Relaxed structures: Fm-3m K2Pt(111) on P63/mmc MoTe2(0001)

3 cells of K2Pt(111) on 7 of MoTe2(0001), with [11-2] along [5-4-10]; the film is strained by +2.2% and +2.2% in the plane and −2.0% along its normal. The learned potential PET-MAD placed the film on the substrate, for up to three pairs of terminations. DFT then relaxed up to 6 Å on each side of the interface, with the rest of the substrate held and the rest of the film rigid, and the same atoms of each slab alone.

The interface (36 K, 28 Mo, 18 Pt and 56 Te atoms), relaxed in r2SCAN+rVV10:
138
Lattice="-1.7729 9.2123 0 -7.0916 -6.1415 0 0 0 64.8" pbc="T T F"
Te -7.097 -2.047 6.818
Te -3.551 -2.047 6.818
Te -5.324 1.024 6.818
Te -1.778 1.024 6.818
Te -7.097 4.094 6.818
Te -3.551 4.094 6.818
Te -1.778 7.165 6.818
Mo -7.099 -4.094 8.607
Mo -5.326 -1.023 8.607
Mo -1.78 -1.023 8.607
Mo -7.099 2.048 8.607
Mo -3.553 2.048 8.607
Mo -5.326 5.119 8.607
Mo -1.78 5.119 8.607
Te -7.098 -2.047 10.401
Te -3.552 -2.047 10.401
Te -5.325 1.023 10.401
Te -1.779 1.023 10.401
Te -7.098 4.094 10.401
Te -3.552 4.094 10.401
Te -1.779 7.165 10.401
Te -7.092 -4.094 13.879
Te -5.319 -1.024 13.879
Te -1.773 -1.024 13.879
Te -7.092 2.047 13.879
Te -3.546 2.047 13.879
Te -5.319 5.118 13.879
Te -1.773 5.118 13.879
Mo -7.092 -2.047 15.675
Mo -3.546 -2.047 15.675
Mo -5.319 1.024 15.675
Mo -1.773 1.024 15.675
Mo -7.092 4.094 15.675
Mo -3.546 4.094 15.675
Mo -1.773 7.165 15.675
Te -7.092 -4.094 17.47
Te -5.319 -1.024 17.47
Te -1.773 -1.024 17.47
Te -7.092 2.047 17.47
Te -3.546 2.047 17.47
Te -5.319 5.118 17.47
Te -1.773 5.118 17.47
Te -7.092 -2.047 20.999
Te -3.546 -2.047 20.999
Te -5.319 1.024 20.999
Te -1.773 1.024 20.999
Te -7.092 4.094 20.999
Te -3.546 4.094 20.999
Te -1.773 7.165 20.999
Mo -7.092 -4.094 22.794
Mo -5.319 -1.024 22.794
Mo -1.773 -1.024 22.794
Mo -7.092 2.047 22.794
Mo -3.546 2.047 22.794
Mo -5.319 5.118 22.794
Mo -1.773 5.118 22.794
Te -7.092 -2.047 24.59
Te -3.546 -2.047 24.59
Te -5.319 1.024 24.59
Te -1.773 1.024 24.59
Te -7.092 4.094 24.59
Te -3.546 4.094 24.59
Te -1.773 7.165 24.59
Te -7.086 -4.1 28.107
Te -5.31 -1.024 28.097
Te -1.771 -1.019 28.096
Te -3.544 2.044 28.097
Te -7.084 2.053 28.107
Te -5.321 5.119 28.107
Te -1.77 5.119 28.11
Mo -7.071 -2.054 29.895
Mo -3.539 -2.043 29.896
Mo -5.311 1.017 29.896
Mo -1.777 1.02 29.895
Mo -7.088 4.094 29.909
Mo -3.557 4.08 29.896
Mo -1.776 7.183 29.895
Te -1.769 5.119 31.643
Te -7.102 -4.089 31.695
Te -5.316 -1.031 31.7
Te -1.763 -1.02 31.704
Te -7.086 2.034 31.695
Te -3.547 2.051 31.703
Te -5.304 5.127 31.698
K -3.579 -0.017 34.715
K -7.121 4.078 34.678
K -1.814 5.095 35.013
Pt -5.937 -2.068 35.627
Pt -4.18 3.043 35.63
Pt -2.402 8.178 35.624
K -6.511 1.037 36.705
K -1.2 1.983 36.708
K -4.809 6.13 36.708
K -5.952 -2.063 38.874
K -4.17 3.053 38.875
K -2.402 8.163 38.874
Pt -6.539 1.004 39.903
Pt -1.22 2.027 39.903
Pt -4.766 6.122 39.903
K -3.584 -0.02 40.935
K -7.13 4.075 40.935
K -1.811 5.099 40.935
K -6.54 1.005 43.11
K -1.221 2.028 43.11
K -4.767 6.123 43.11
Pt -3.584 -0.02 44.144
Pt -7.13 4.074 44.144
Pt -1.811 5.098 44.144
K -5.948 -2.067 45.176
K -4.175 3.051 45.176
K -2.402 8.169 45.176
K -3.585 -0.019 47.352
K -7.131 4.075 47.352
K -1.812 5.099 47.352
Pt -5.948 -2.067 48.386
Pt -4.175 3.051 48.386
Pt -2.402 8.169 48.386
K -6.539 1.004 49.418
K -1.22 2.028 49.418
K -4.766 6.122 49.418
K -5.949 -2.066 51.593
K -4.176 3.052 51.593
K -2.403 8.17 51.593
Pt -6.539 1.004 52.628
Pt -1.22 2.027 52.628
Pt -4.766 6.122 52.628
K -3.586 -0.019 53.638
K -7.131 4.075 53.638
K -1.813 5.099 53.638
K -6.53 1.016 55.802
K -1.212 2.039 55.802
K -4.757 6.134 55.802
Pt -3.582 -0.012 56.824
Pt -7.128 4.082 56.824
Pt -1.809 5.106 56.824
K -5.942 -2.056 57.883
K -4.169 3.062 57.883
K -2.396 8.18 57.883

The strained slab of Fm-3m K2Pt(111) alone (36 K and 18 Pt atoms), relaxed in r2SCAN+rVV10:
54
Lattice="-1.7729 9.2123 0 -7.0916 -6.1415 0 0 0 38.4" pbc="T T F"
K -3.582 -0.016 7.601
K -7.127 4.079 7.601
K -1.809 5.102 7.605
Pt -5.948 -2.066 8.6
Pt -4.176 3.052 8.601
Pt -2.403 8.171 8.6
K -6.537 1.007 9.671
K -1.219 2.025 9.671
K -4.769 6.125 9.671
K -5.95 -2.066 11.818
K -4.176 3.052 11.818
K -2.404 8.168 11.818
Pt -6.543 1.003 12.843
Pt -1.224 2.026 12.843
Pt -4.77 6.121 12.843
K -3.589 -0.021 13.876
K -7.134 4.074 13.876
K -1.816 5.097 13.876
K -6.544 1.003 16.051
K -1.226 2.027 16.051
K -4.771 6.121 16.051
Pt -3.588 -0.021 17.085
Pt -7.134 4.073 17.085
Pt -1.816 5.097 17.085
K -5.953 -2.068 18.117
K -4.18 3.05 18.117
K -2.407 8.168 18.117
K -3.589 -0.02 20.292
K -7.135 4.074 20.292
K -1.817 5.098 20.292
Pt -5.952 -2.068 21.327
Pt -4.179 3.05 21.327
Pt -2.406 8.168 21.327
K -6.543 1.003 22.359
K -1.225 2.027 22.359
K -4.771 6.121 22.359
K -5.953 -2.067 24.534
K -4.18 3.051 24.534
K -2.408 8.169 24.534
Pt -6.543 1.003 25.568
Pt -1.224 2.026 25.568
Pt -4.77 6.121 25.568
K -3.59 -0.02 26.579
K -7.136 4.074 26.579
K -1.817 5.098 26.579
K -6.535 1.015 28.742
K -1.216 2.038 28.742
K -4.762 6.133 28.742
Pt -3.587 -0.013 29.765
Pt -7.132 4.081 29.765
Pt -1.814 5.105 29.765
K -5.947 -2.057 30.824
K -4.174 3.061 30.824
K -2.401 8.178 30.824
